Relaxed crystal structures

Co21Ge2C6 (Fm-3m), relaxed in PBEsol:
{"group": "Fm-3m", "cell": {"a": 10.19}, "sites": [["Co", "4a", 0, 0, 0], ["Ge", "8c", 0.25, 0.25, 0.25], ["Co", "32f", 0.3824, 0.3824, 0.3824], ["Co", "48h", 0, 0.1671, 0.1671], ["C", "24e", 0.2768, 0, 0]]}

Co21Zn2C6 (Fm-3m), relaxed in PBEsol:
{"group": "Fm-3m", "cell": {"a": 10.199}, "sites": [["Co", "4a", 0, 0, 0], ["Zn", "8c", 0.25, 0.25, 0.25], ["Co", "32f", 0.3851, 0.3851, 0.3851], ["Co", "48h", 0, 0.1673, 0.1673], ["C", "24e", 0.277, 0, 0]]}

Co21Si2C6 (Fm-3m), relaxed in PBEsol:
{"group": "Fm-3m", "cell": {"a": 10.139}, "sites": [["Co", "4a", 0, 0, 0], ["Si", "8c", 0.25, 0.25, 0.25], ["Co", "32f", 0.381, 0.381, 0.381], ["Co", "48h", 0, 0.1675, 0.1675], ["C", "24e", 0.2768, 0, 0]]}

Nb2Co21C6 (Fm-3m), relaxed in PBEsol:
{"group": "Fm-3m", "cell": {"a": 10.261}, "sites": [["Co", "4a", 0, 0, 0], ["Nb", "8c", 0.25, 0.25, 0.25], ["Co", "32f", 0.3848, 0.3848, 0.3848], ["Co", "48h", 0, 0.1682, 0.1682], ["C", "24e", 0.2751, 0, 0]]}

Fe12Co9Ge2C6 (Fm-3m), relaxed in PBEsol:
{"group": "Fm-3m", "cell": {"a": 10.179}, "sites": [["Co", "4a", 0, 0, 0], ["Ge", "8c", 0.25, 0.25, 0.25], ["Co", "32f", 0.3823, 0.3823, 0.3823], ["Fe", "48h", 0, 0.166, 0.166], ["C", "24e", 0.2757, 0, 0]]}
